Relaxed structures: Pmc21 InGaN2(100) [wurtzite (11-20)] on C2/m Al2O3(100)

1 cell of InGaN2(100) on 2 of Al2O3(100), with [001] along [001]; the film is strained by +2.9% and −0.7% in the plane and −0.5% along its normal. The learned potential PET-MAD placed the film on the substrate, for up to three pairs of terminations. DFT then relaxed up to 6 Å on each side of the interface, with the rest of the substrate held and the rest of the film rigid, and the same atoms of each slab alone.

The strained slab of Pmc21 InGaN2(100) [wurtzite (11-20)] alone (14 Ga, 14 In and 28 N atoms), relaxed in r2SCAN+rVV10:
56
Lattice="0 5.6097 0 -5.8057 0 0 0 0 35.84" pbc="T T F"
N -4.43 1.235 7.138
N -2.769 4.04 7.137
Ga -2.896 0.242 7.448
Ga -4.302 3.047 7.447
In -5.532 0.353 8.739
In -1.666 3.158 8.738
N -1.767 0.971 8.846
N -5.431 3.775 8.847
Ga -2.684 0.341 10.506
N -4.452 1.168 10.46
Ga -4.514 3.143 10.505
N -2.747 3.975 10.458
In -5.494 0.335 12.133
N -1.765 0.95 12.132
In -1.703 3.149 12.131
N -5.432 3.748 12.131
Ga -2.663 0.352 13.794
N -4.432 1.177 13.795
Ga -4.529 3.149 13.794
N -2.763 3.984 13.793
In -5.494 0.335 15.458
N -1.765 0.95 15.457
In -1.703 3.149 15.455
N -5.432 3.748 15.456
Ga -2.663 0.352 17.119
N -4.432 1.177 17.12
Ga -4.529 3.149 17.118
N -2.763 3.984 17.118
In -5.494 0.335 18.782
N -1.765 0.95 18.781
In -1.703 3.149 18.78
N -5.432 3.748 18.78
Ga -2.663 0.352 20.443
N -4.432 1.177 20.444
Ga -4.529 3.149 20.442
N -2.763 3.984 20.442
In -5.494 0.335 22.106
N -1.765 0.95 22.105
In -1.703 3.149 22.104
N -5.432 3.748 22.104
Ga -2.663 0.352 23.767
N -4.432 1.177 23.768
Ga -4.529 3.149 23.767
N -2.763 3.984 23.766
In -5.492 0.338 25.419
N -1.769 0.945 25.419
In -1.7 3.145 25.413
N -5.423 3.748 25.418
Ga -2.66 0.356 27.111
N -4.425 1.185 27.122
Ga -4.53 3.161 27.109
N -2.765 3.989 27.12
In -5.63 0.22 28.596
In -1.561 3.023 28.592
N -1.766 0.975 28.708
N -5.428 3.781 28.701

The interface (32 Al, 14 Ga, 14 In, 28 N and 48 O atoms), relaxed in r2SCAN+rVV10:
136
Lattice="0 5.6097 0 -5.8057 0 0 0 0 60.48" pbc="T T F"
O -4.354 1.139 7.844
O -1.451 1.139 7.844
O -4.355 4.311 7.869
O -1.452 4.311 7.869
Al -2.902 5.534 8.103
Al 0 5.534 8.103
Al -4.354 2.719 8.683
Al -1.451 2.719 8.683
O -5.805 2.703 9.698
O -2.902 2.703 9.698
O -5.805 5.559 9.922
O -2.902 5.559 9.922
Al -4.354 5.522 10.888
Al -1.451 5.522 10.888
Al -5.805 2.798 11.579
Al -2.902 2.798 11.579
O -4.354 3.965 11.672
O -1.451 3.965 11.672
O -4.353 1.454 11.777
O -1.451 1.454 11.777
O -2.903 2.636 13.525
O 0 2.636 13.525
O -2.903 0.106 13.654
O 0 0.106 13.654
Al -4.354 1.284 13.695
Al -1.451 1.284 13.695
Al -2.903 4.162 14.463
Al 0 4.162 14.463
O -4.354 4.113 15.445
O -1.451 4.113 15.445
O -4.354 1.406 15.554
O -1.451 1.406 15.554
Al -2.903 1.357 16.536
Al 0 1.357 16.536
Al -4.354 4.235 17.304
Al -1.451 4.235 17.304
O -2.903 5.413 17.346
O 0 5.413 17.346
O -2.903 2.883 17.474
O 0 2.883 17.474
O -4.354 4.061 19.227
O -1.451 4.061 19.227
O -4.354 1.531 19.355
O -1.451 1.531 19.355
Al -2.903 2.709 19.397
Al 0 2.709 19.397
Al -4.354 5.587 20.165
Al -1.451 5.587 20.165
O -2.903 5.538 21.147
O 0 5.538 21.147
O -2.903 2.831 21.256
O 0 2.831 21.256
Al -4.354 2.782 22.238
Al -1.451 2.782 22.238
Al -2.903 0.05 23.006
Al 0 0.05 23.006
O -4.354 1.228 23.048
O -1.451 1.228 23.048
O -4.354 4.308 23.176
O -1.451 4.308 23.176
O -5.798 5.487 24.935
O -2.911 5.484 24.93
O -2.917 2.966 25.042
O -5.795 2.966 25.052
Al -4.356 4.145 25.116
Al -1.454 4.128 25.103
Al -2.942 1.411 25.838
Al -5.767 1.412 25.857
O -1.458 1.39 26.751
O -4.347 1.365 26.879
O -1.461 4.223 26.967
O -4.36 4.253 27.005
Al -2.896 4.233 27.984
Al -0.024 4.205 27.973
Al -1.483 1.465 28.515
O -2.836 0.177 28.841
O -0.084 0.167 28.845
O -0.002 2.627 28.79
Al -4.326 1.345 28.888
O -2.9 2.679 28.86
N -4.438 1.25 30.969
In -0.587 0.447 31.199
In -4.62 3.318 31.179
N -0.743 4.031 31.251
Ga -3.55 0.618 32.617
N -1.798 1.444 32.652
Ga -1.694 3.412 32.74
N -3.45 4.26 32.671
N -4.475 1.209 34.315
In -0.758 0.596 34.366
In -4.549 3.413 34.352
N -0.815 4.015 34.419
Ga -3.599 0.605 36.013
N -1.833 1.44 36.013
Ga -1.733 3.418 36.014
N -3.502 4.243 36.015
In -0.772 0.606 37.675
N -4.502 1.205 37.675
In -4.564 3.4 37.677
N -0.835 4.016 37.676
Ga -3.599 0.605 39.338
N -1.833 1.44 39.337
Ga -1.733 3.418 39.338
N -3.502 4.243 39.339
In -0.772 0.606 40.999
N -4.502 1.205 40.999
In -4.564 3.4 41.001
N -0.835 4.016 41
Ga -3.599 0.605 42.662
N -1.833 1.44 42.661
Ga -1.733 3.418 42.662
N -3.502 4.243 42.663
In -0.772 0.606 44.323
N -4.502 1.205 44.324
In -4.564 3.4 44.326
N -0.835 4.016 44.325
Ga -3.599 0.605 45.986
N -1.833 1.44 45.986
Ga -1.733 3.418 45.986
N -3.502 4.243 45.987
In -0.772 0.606 47.648
N -4.502 1.205 47.648
In -4.564 3.4 47.65
N -0.835 4.016 47.649
Ga -3.585 0.604 49.273
N -1.815 1.432 49.323
Ga -1.751 3.41 49.274
N -3.522 4.238 49.324
N -4.495 1.234 50.939
N -0.84 4.039 50.939
In -0.733 0.626 51.044
In -4.601 3.43 51.046
Ga -3.37 0.521 52.339
Ga -1.964 3.326 52.339
N -1.835 1.513 52.647
N -3.501 4.318 52.65

The strained slab of Pmc21 InGaN2(100) [wurtzite (11-20)] alone (14 Ga, 14 In and 28 N atoms), relaxed in r2SCAN+rVV10:
56
Lattice="0 5.6097 0 -5.8057 0 0 0 0 35.84" pbc="T T F"
N -4.519 1.231 7.143
N -0.833 4.035 7.143
In -0.661 0.485 7.224
In -4.692 3.29 7.225
Ga -3.615 0.62 8.733
N -1.851 1.451 8.713
Ga -1.738 3.425 8.733
N -3.501 4.255 8.714
In -0.784 0.607 10.414
N -4.507 1.211 10.429
In -4.569 3.41 10.414
N -0.845 4.018 10.429
Ga -3.609 0.609 12.071
N -1.843 1.445 12.07
Ga -1.743 3.422 12.071
N -3.512 4.247 12.072
In -0.782 0.61 13.732
N -4.512 1.209 13.733
In -4.574 3.405 13.735
N -0.845 4.02 13.734
Ga -3.609 0.609 15.395
N -1.843 1.445 15.395
Ga -1.743 3.422 15.396
N -3.512 4.247 15.397
In -0.782 0.61 17.057
N -4.512 1.209 17.057
In -4.574 3.405 17.059
N -0.845 4.02 17.058
Ga -3.609 0.609 18.72
N -1.843 1.445 18.719
Ga -1.743 3.422 18.72
N -3.512 4.247 18.721
In -0.782 0.61 20.381
N -4.512 1.209 20.381
In -4.574 3.405 20.383
N -0.845 4.02 20.382
Ga -3.609 0.609 22.044
N -1.843 1.445 22.043
Ga -1.743 3.422 22.044
N -3.512 4.247 22.045
In -0.782 0.61 23.705
N -4.512 1.209 23.706
In -4.574 3.405 23.707
N -0.845 4.02 23.706
Ga -3.595 0.608 25.331
Ga -1.761 3.414 25.331
N -1.825 1.437 25.38
N -3.532 4.243 25.381
N -4.505 1.238 26.996
N -0.85 4.043 26.996
In -0.743 0.63 27.101
In -4.611 3.435 27.103
Ga -3.38 0.526 28.396
Ga -1.974 3.331 28.396
N -1.845 1.518 28.704
N -3.511 4.322 28.708
